Relaxed structures: I4/mmm TiAl3(001) on Cmcm TiSi2(001)

8 cells of TiAl3(001) on 5 of TiSi2(001), with [120] along [310]; the film is strained by +3.2% and −1.1% in the plane and −0.3% along its normal. The learned potential PET-MAD placed the film on the substrate, for up to three pairs of terminations. DFT then relaxed up to 6 Å on each side of the interface, with the rest of the substrate held and the rest of the film rigid, and the same atoms of each slab alone.

The interface (72 Al, 70 Si and 59 Ti atoms), relaxed in r2SCAN+rVV10:
201
Lattice="5.2836 6.7505 0 -12.3284 6.7505 0 0 0 38.4" pbc="T T F"
Si -10.567 7.344 7.492
Si -7.045 7.344 7.492
Si -3.522 7.344 7.492
Si 0 7.344 7.492
Si 3.523 7.344 7.492
Si -3.523 3.375 7.643
Si -0.001 3.375 7.643
Si -8.807 10.126 7.643
Si -5.284 10.126 7.643
Si -1.762 10.126 7.643
Ti -8.804 5.375 7.693
Ti -5.282 5.375 7.693
Ti -1.759 5.375 7.693
Ti 1.763 5.375 7.693
Ti -7.043 12.126 7.693
Ti 0.001 1.374 9.376
Si -5.28 3.388 9.35
Si -1.758 3.388 9.35
Si 1.765 3.388 9.35
Si -10.566 5.963 9.409
Si -7.044 5.963 9.409
Si -3.522 5.963 9.409
Si 0.001 5.963 9.409
Si 3.523 5.963 9.409
Ti -8.805 8.125 9.376
Ti -5.283 8.125 9.376
Ti -1.76 8.125 9.376
Ti 1.762 8.125 9.376
Si -7.041 10.138 9.35
Si -3.519 10.138 9.35
Si -3.523 3.367 11.166
Si 0 3.367 11.166
Ti -8.806 5.349 11.191
Ti -5.283 5.349 11.191
Ti -1.761 5.349 11.191
Ti 1.762 5.349 11.191
Si -10.568 7.563 11.163
Si -7.045 7.563 11.163
Si -3.523 7.563 11.163
Si -0.001 7.563 11.163
Si 3.522 7.563 11.163
Si -8.806 10.118 11.166
Si -5.284 10.118 11.166
Si -1.762 10.118 11.166
Ti -7.044 12.1 11.191
Ti 0 1.392 12.924
Si -5.284 3.379 12.924
Si -1.761 3.379 12.924
Si 1.761 3.379 12.924
Si -10.567 5.962 12.924
Si -7.045 5.962 12.924
Si -3.522 5.962 12.924
Si 0 5.962 12.924
Si 3.522 5.962 12.924
Ti -8.806 8.143 12.924
Ti -5.284 8.143 12.924
Ti -1.761 8.143 12.924
Ti 1.761 8.143 12.924
Si -7.045 10.13 12.924
Si -3.522 10.13 12.924
Si -3.513 3.344 14.717
Si 0.001 3.357 14.732
Ti -5.29 5.349 14.691
Ti -8.79 5.368 14.697
Ti -1.775 5.353 14.698
Ti 1.757 5.36 14.713
Si -10.572 7.535 14.724
Si -3.528 7.544 14.692
Si -0.013 7.54 14.713
Si 3.537 7.536 14.729
Si -7.046 7.579 14.671
Si -8.818 10.122 14.718
Si -5.278 10.144 14.709
Si -1.772 10.097 14.719
Ti -7.046 12.128 14.682
Ti -5.293 8.164 16.41
Si -5.302 3.317 16.47
Si -1.753 3.349 16.543
Si -10.535 5.933 16.485
Si 3.54 5.934 16.493
Si -3.583 6.023 16.492
Si -0.034 5.997 16.493
Si -7.009 6.087 16.455
Ti -8.782 8.119 16.456
Ti -1.814 8.072 16.496
Ti 1.752 8.086 16.501
Si -3.517 10.098 16.524
Si -7.025 10.161 16.49
Ti 0.03 1.366 16.57
Si 1.759 3.355 16.587
Ti -1.847 5.42 18.137
Si -3.546 3.355 18.186
Ti -8.602 5.348 18.15
Ti -5.37 5.284 18.176
Ti 1.719 5.415 18.184
Si -1.665 9.959 18.246
Si -8.77 10.118 18.228
Ti -7.027 12.114 18.215
Si -5.313 10.15 18.291
Si -0.018 3.337 18.388
Si 3.575 7.382 18.406
Si -6.975 7.634 18.406
Si -10.391 7.221 18.459
Si -3.902 7.425 18.481
Si -0.102 7.455 18.471
Ti 0.355 1.377 20.152
Ti -2.159 8.107 20.162
Al -2.077 2.538 20.307
Ti -4.731 3.164 20.377
Al 2.028 3.724 20.393
Ti -0.52 4.854 20.417
Al -3.455 5.612 20.402
Ti -7.516 9.776 20.381
Ti -4.635 11.622 20.398
Al -7.25 4.132 20.461
Ti -6.159 6.51 20.526
Al -8.845 7.366 20.467
Al -4.92 8.896 20.522
Ti 2.731 6.455 20.565
Al 0.23 7.31 20.908
Al -7.1 12.363 20.882
Al 0.066 3.088 22.514
Al -0.907 0.627 22.625
Al -2.595 3.988 22.577
Al 3.555 4.726 22.649
Al -5.279 4.798 22.586
Al -7.934 5.652 22.615
Al -10.538 6.508 22.6
Al -1.666 6.462 22.586
Al -4.285 7.263 22.6
Al -6.957 8.138 22.594
Al -9.594 8.994 22.622
Al -0.86 9.053 22.619
Al -3.448 9.854 22.6
Al -6.061 10.643 22.628
Al 1.009 5.569 22.672
Al 1.84 8.225 22.674
Al 0.912 1.42 24.691
Ti -1.723 2.268 24.702
Al -4.363 3.121 24.714
Ti -7.011 3.933 24.709
Ti 1.84 3.924 24.716
Al -0.804 4.778 24.696
Ti -3.444 5.632 24.703
Al -6.112 6.463 24.701
Al 2.697 6.471 24.745
Ti -8.778 7.318 24.702
Ti 0.058 7.322 24.72
Al -2.572 8.148 24.704
Ti -5.201 8.991 24.695
Al -7.847 9.827 24.723
Al -4.353 11.534 24.718
Ti -6.989 12.376 24.705
Al -0.825 0.564 26.822
Al 0.057 3.095 26.831
Al -2.587 3.939 26.822
Al -5.227 4.782 26.831
Al 3.579 4.782 26.831
Al -7.87 5.627 26.822
Al 0.936 5.627 26.822
Al -10.511 6.47 26.831
Al -1.705 6.47 26.831
Al -4.348 7.314 26.822
Al -6.988 8.158 26.831
Al 1.818 8.158 26.831
Al -9.631 9.002 26.822
Al -0.825 9.002 26.822
Al -3.466 9.845 26.831
Al -6.109 10.69 26.822
Al -1.705 2.252 28.902
Al -6.988 3.94 28.902
Al 1.818 3.94 28.902
Al -3.466 5.627 28.902
Al -8.749 7.315 28.902
Al 0.057 7.315 28.902
Al -5.227 9.003 28.902
Al -6.988 12.378 28.902
Ti 0.939 1.407 28.967
Ti -4.345 3.095 28.967
Ti -0.822 4.782 28.967
Ti -6.106 6.47 28.967
Ti 2.7 6.47 28.967
Ti -2.584 8.158 28.967
Ti -7.867 9.845 28.967
Ti -4.345 11.533 28.967
Al -0.826 0.565 30.988
Al 0.056 3.099 30.99
Al -2.587 3.941 30.988
Al -5.227 4.786 30.99
Al 3.579 4.786 30.99
Al -7.871 5.628 30.988
Al 0.935 5.628 30.988
Al -10.511 6.474 30.99
Al -1.705 6.474 30.99
Al -4.348 7.316 30.988
Al -6.989 8.161 30.99
Al 1.817 8.161 30.99
Al -9.632 9.003 30.988
Al -0.826 9.003 30.988
Al -3.466 9.849 30.99
Al -6.109 10.691 30.988

The strained slab of I4/mmm TiAl3(001) alone (72 Al and 24 Ti atoms), relaxed in r2SCAN+rVV10:
96
Lattice="5.2836 6.7505 0 -12.3284 6.7505 0 0 0 24" pbc="T T F"
Al -1.715 2.205 6.7
Al -7 3.893 6.7
Al 1.805 3.893 6.701
Al -3.478 5.58 6.7
Al -8.761 7.268 6.701
Al 0.043 7.269 6.7
Al -5.24 8.956 6.701
Al -7.001 12.331 6.7
Ti 0.927 1.361 6.788
Ti -4.357 3.048 6.788
Ti -0.836 4.737 6.788
Ti -6.119 6.424 6.788
Ti 2.684 6.425 6.788
Ti -2.599 8.112 6.788
Ti -7.882 9.799 6.788
Ti -4.359 11.487 6.788
Al -0.836 0.517 8.869
Al 0.045 3.049 8.868
Al -2.597 3.893 8.869
Al -5.239 4.737 8.868
Al 3.567 4.737 8.868
Al -7.881 5.58 8.869
Al 0.925 5.581 8.869
Al -10.522 6.424 8.868
Al -1.717 6.425 8.868
Al -4.359 7.268 8.869
Al -7 8.112 8.868
Al 1.806 8.112 8.868
Al -9.642 8.956 8.869
Al -0.836 8.956 8.869
Al -3.478 9.8 8.868
Al -6.12 10.644 8.869
Al 0.925 1.361 10.974
Ti -1.716 2.205 11.026
Al -4.358 3.049 10.974
Ti -7 3.893 11.026
Ti 1.806 3.893 11.026
Al -0.836 4.737 10.974
Ti -3.478 5.581 11.026
Al -6.12 6.424 10.974
Al 2.686 6.424 10.974
Ti -8.761 7.268 11.027
Ti 0.045 7.268 11.026
Al -2.598 8.112 10.974
Ti -5.239 8.956 11.026
Al -7.881 9.8 10.974
Al -4.359 11.487 10.974
Ti -7 12.331 11.026
Al -0.837 0.518 13.126
Al 0.045 3.049 13.135
Al -2.598 3.893 13.126
Al -5.239 4.737 13.135
Al 3.567 4.737 13.135
Al -7.882 5.581 13.126
Al 0.924 5.581 13.126
Al -10.522 6.424 13.135
Al -1.716 6.424 13.135
Al -4.36 7.269 13.126
Al -7 8.112 13.135
Al 1.806 8.112 13.135
Al -9.643 8.956 13.126
Al -0.837 8.956 13.126
Al -3.478 9.799 13.135
Al -6.121 10.644 13.126
Al -1.716 2.206 15.205
Al -7 3.894 15.205
Al 1.806 3.894 15.205
Al -3.478 5.581 15.205
Al -8.761 7.269 15.205
Al 0.045 7.269 15.205
Al -5.239 8.957 15.205
Al -7 12.332 15.205
Ti 0.927 1.361 15.271
Ti -4.357 3.049 15.271
Ti -0.834 4.737 15.271
Ti -6.118 6.424 15.271
Ti 2.688 6.424 15.271
Ti -2.595 8.112 15.271
Ti -7.879 9.8 15.271
Ti -4.357 11.487 15.271
Al -0.838 0.519 17.291
Al 0.045 3.053 17.294
Al -2.599 3.895 17.291
Al -5.239 4.74 17.294
Al 3.567 4.74 17.294
Al -7.882 5.582 17.291
Al 0.924 5.582 17.291
Al -10.523 6.428 17.294
Al -1.717 6.428 17.294
Al -4.36 7.27 17.291
Al -7 8.116 17.294
Al 1.806 8.116 17.294
Al -9.644 8.957 17.291
Al -0.838 8.957 17.291
Al -3.478 9.803 17.294
Al -6.121 10.645 17.291

The interface (72 Al, 70 Si and 59 Ti atoms), relaxed in r2SCAN+rVV10:
201
Lattice="5.2836 6.7505 0 -12.3284 6.7505 0 0 0 38.4" pbc="T T F"
Si -10.567 7.344 7.428
Si -7.045 7.344 7.428
Si -3.522 7.344 7.428
Si 0 7.344 7.428
Si 3.523 7.344 7.428
Si -3.523 3.375 7.579
Si -0.001 3.375 7.579
Ti -8.804 5.375 7.628
Ti -5.282 5.375 7.628
Ti -1.759 5.375 7.628
Ti 1.763 5.375 7.628
Si -8.807 10.126 7.579
Si -5.284 10.126 7.579
Si -1.762 10.126 7.579
Ti -7.043 12.126 7.628
Ti 0.001 1.374 9.312
Si -5.28 3.388 9.286
Si -1.758 3.388 9.286
Si 1.765 3.388 9.286
Si -10.566 5.963 9.345
Si -7.044 5.963 9.345
Si -3.522 5.963 9.345
Si 0.001 5.963 9.345
Si 3.523 5.963 9.345
Ti -8.805 8.125 9.312
Ti -5.283 8.125 9.312
Ti -1.76 8.125 9.312
Ti 1.762 8.125 9.312
Si -7.041 10.138 9.286
Si -3.519 10.138 9.286
Si -3.523 3.367 11.102
Si 0 3.367 11.102
Ti -8.806 5.349 11.127
Ti -5.283 5.349 11.127
Ti -1.761 5.349 11.127
Ti 1.762 5.349 11.127
Si -10.568 7.563 11.098
Si -7.045 7.563 11.098
Si -3.523 7.563 11.098
Si -0.001 7.563 11.098
Si 3.522 7.563 11.098
Si -8.806 10.118 11.102
Si -5.284 10.118 11.102
Si -1.762 10.118 11.102
Ti -7.044 12.1 11.127
Ti 0 1.392 12.86
Si -5.284 3.379 12.86
Si -1.761 3.379 12.86
Si 1.761 3.379 12.86
Si -10.567 5.962 12.86
Si -7.045 5.962 12.86
Si -3.522 5.962 12.86
Si 0 5.962 12.86
Si 3.522 5.962 12.86
Ti -8.806 8.143 12.86
Ti -5.284 8.143 12.86
Ti -1.761 8.143 12.86
Ti 1.761 8.143 12.86
Si -7.045 10.13 12.86
Si -3.522 10.13 12.86
Si 0.014 3.371 14.645
Ti -8.796 5.375 14.646
Ti -5.277 5.368 14.623
Ti -1.776 5.36 14.627
Ti 1.76 5.363 14.644
Si -3.517 7.534 14.624
Si -0.005 7.545 14.624
Si 3.517 7.54 14.625
Si -10.547 7.554 14.636
Si -3.53 3.37 14.651
Si -7.05 7.536 14.656
Si -8.811 10.112 14.682
Si -5.284 10.135 14.652
Si -1.748 10.129 14.65
Ti -7.041 12.116 14.651
Ti -0.005 1.364 16.355
Si -1.732 3.35 16.404
Si -6.975 5.936 16.436
Si -10.546 6.036 16.433
Si -3.536 5.992 16.424
Si -0.037 5.965 16.387
Si 3.501 6.013 16.442
Ti -5.245 8.128 16.372
Ti -1.767 8.123 16.385
Ti 1.749 8.112 16.374
Si -5.296 3.381 16.48
Si 1.738 3.369 16.507
Ti -8.814 8.137 16.497
Si -7.056 10.118 16.477
Si -3.494 10.144 16.454
Si -3.486 3.286 18.107
Ti -1.804 5.293 18.069
Ti -8.759 5.439 18.085
Ti 1.661 5.463 18.12
Si -5.246 10.107 18.109
Ti -7.008 12.109 18.098
Si -0.025 3.286 18.241
Si -6.925 7.479 18.212
Si -0.075 7.479 18.208
Si 3.583 7.567 18.25
Si -1.777 10.067 18.234
Ti -5.223 5.38 18.276
Si -3.519 7.543 18.297
Si -8.852 10.234 18.297
Si -10.725 7.395 18.427
Al -8.689 8.037 20.151
Al -1.649 2.921 20.308
Al -4.303 3.715 20.42
Al -7.112 4.649 20.383
Al -0.545 5.369 20.443
Al -3.202 6.213 20.388
Al -5.969 7.167 20.448
Al 0.983 2.1 20.479
Al 2.761 7 20.51
Al -2.51 8.822 20.474
Al -5.082 9.721 20.544
Al -7.679 10.608 20.501
Al 1.98 4.529 20.59
Al -9.66 5.57 20.582
Al 0.147 7.949 20.585
Al -6.912 13.105 20.596
Ti -5.14 5.442 22.347
Ti -3.377 2.081 22.434
Ti -6.884 8.821 22.432
Ti 0.168 3.729 22.535
Al -2.455 4.582 22.526
Al -7.799 6.317 22.532
Ti -1.607 7.123 22.48
Al -4.232 7.973 22.545
Al -9.506 9.661 22.547
Ti -3.38 10.523 22.508
Al -0.755 1.228 22.554
Ti 3.671 5.439 22.576
Al 1.032 6.269 22.608
Ti -10.431 7.175 22.561
Al -0.757 9.67 22.552
Al -6.013 11.376 22.622
Al 1.032 2.075 24.646
Al -1.613 2.918 24.634
Al -4.255 3.765 24.6
Al -6.9 4.614 24.619
Al -0.717 5.444 24.636
Al -9.541 5.455 24.648
Al -3.365 6.288 24.614
Al -6.01 7.135 24.603
Al 2.786 7.139 24.644
Al -8.644 7.974 24.64
Al 0.149 7.986 24.634
Al -2.485 8.82 24.633
Al -5.125 9.661 24.636
Al -7.766 10.506 24.648
Al 1.928 4.596 24.661
Al -6.91 13.053 24.666
Ti -0.727 1.23 26.738
Ti -2.489 4.606 26.738
Ti -7.772 6.293 26.738
Ti 1.034 6.293 26.738
Ti -4.25 7.981 26.738
Ti -9.533 9.669 26.738
Ti -0.727 9.669 26.738
Ti -6.011 11.356 26.738
Al -3.372 2.074 26.802
Al 0.151 3.761 26.802
Al -5.133 5.449 26.802
Al 3.673 5.449 26.802
Al -10.416 7.137 26.802
Al -1.61 7.137 26.802
Al -6.894 8.824 26.802
Al -3.372 10.512 26.802
Al 1.031 2.075 28.941
Al -1.612 2.918 28.933
Al -4.252 3.763 28.941
Al -6.896 4.606 28.933
Al 1.91 4.606 28.933
Al -9.536 5.45 28.941
Al -0.73 5.45 28.941
Al -3.373 6.293 28.933
Al -6.014 7.138 28.941
Al 2.792 7.138 28.941
Al -8.657 7.981 28.933
Al 0.149 7.981 28.933
Al -2.491 8.826 28.941
Al -5.134 9.668 28.933
Al -7.775 10.513 28.941
Al -6.896 13.044 28.933
Ti -3.374 2.071 30.974
Ti 0.149 3.759 30.974
Ti -5.135 5.447 30.974
Ti 3.671 5.447 30.974
Ti -10.418 7.134 30.974
Ti -1.613 7.134 30.974
Ti -6.896 8.822 30.974
Ti -3.374 10.509 30.974
Al -0.731 1.229 31.08
Al -2.493 4.604 31.08
Al -7.776 6.292 31.08
Al 1.03 6.292 31.08
Al -4.254 7.98 31.08
Al -9.537 9.667 31.08
Al -0.731 9.667 31.08
Al -6.015 11.355 31.08

The strained slab of I4/mmm TiAl3(001) alone (72 Al and 24 Ti atoms), relaxed in r2SCAN+rVV10:
96
Lattice="5.2836 6.7505 0 -12.3284 6.7505 0 0 0 24" pbc="T T F"
Al 1.051 2.071 6.719
Al -1.591 2.915 6.717
Al -4.233 3.759 6.719
Al -6.875 4.602 6.716
Al 1.931 4.602 6.717
Al -9.516 5.446 6.719
Al -0.71 5.446 6.719
Al -3.353 6.29 6.716
Al -5.994 7.134 6.719
Al 2.812 7.134 6.719
Al -8.636 7.978 6.717
Al 0.17 7.977 6.716
Al -2.472 8.821 6.719
Al -5.114 9.665 6.717
Al -7.755 10.509 6.719
Al -6.875 13.04 6.717
Ti -3.353 2.071 8.703
Ti 0.17 3.758 8.703
Ti -5.114 5.446 8.703
Ti 3.692 5.446 8.703
Ti -10.398 7.133 8.703
Ti -1.592 7.133 8.703
Ti -6.875 8.821 8.703
Ti -3.353 10.509 8.703
Al -0.711 1.227 8.808
Al -2.472 4.602 8.808
Al -7.756 6.29 8.807
Al 1.05 6.29 8.808
Al -4.233 7.977 8.807
Al -9.517 9.665 8.808
Al -0.711 9.665 8.807
Al -5.995 11.353 8.808
Al 1.05 2.07 10.852
Al -1.592 2.914 10.858
Al -4.234 3.758 10.852
Al -6.876 4.602 10.858
Al 1.93 4.602 10.858
Al -9.517 5.445 10.852
Al -0.711 5.445 10.852
Al -3.353 6.289 10.858
Al -5.995 7.133 10.852
Al 2.811 7.133 10.852
Al -8.637 7.977 10.858
Al 0.169 7.977 10.858
Al -2.473 8.82 10.852
Al -5.114 9.664 10.858
Al -7.756 10.508 10.852
Al -6.876 13.04 10.858
Ti -0.711 1.226 12.953
Al -3.355 2.069 13.017
Al 0.167 3.757 13.017
Ti -2.472 4.601 12.953
Al -5.116 5.444 13.017
Al 3.69 5.444 13.017
Ti -7.756 6.289 12.953
Ti 1.05 6.289 12.953
Al -10.4 7.132 13.017
Al -1.594 7.132 13.017
Ti -4.233 7.976 12.953
Al -6.878 8.82 13.017
Ti -9.517 9.664 12.953
Ti -0.711 9.664 12.953
Al -3.355 10.507 13.017
Ti -5.995 11.351 12.953
Al -1.596 2.913 15.147
Al -6.879 4.601 15.147
Al 1.927 4.601 15.147
Al -3.357 6.288 15.147
Al -8.64 7.976 15.147
Al 0.166 7.976 15.147
Al -5.118 9.664 15.147
Al -6.879 13.039 15.147
Al 1.048 2.071 15.156
Al -4.236 3.758 15.156
Al -9.52 5.446 15.156
Al -0.714 5.446 15.156
Al -5.997 7.133 15.156
Al 2.809 7.133 15.156
Al -2.475 8.821 15.156
Al -7.758 10.509 15.156
Ti -3.357 2.067 17.189
Ti 0.165 3.754 17.189
Ti -5.118 5.442 17.189
Ti 3.688 5.442 17.189
Ti -10.402 7.13 17.189
Ti -1.596 7.13 17.189
Ti -6.88 8.817 17.189
Ti -3.357 10.505 17.189
Al -0.715 1.224 17.295
Al -2.476 4.6 17.295
Al -7.76 6.287 17.295
Al 1.046 6.287 17.295
Al -4.237 7.975 17.295
Al -9.521 9.663 17.295
Al -0.715 9.663 17.295
Al -5.999 11.35 17.295
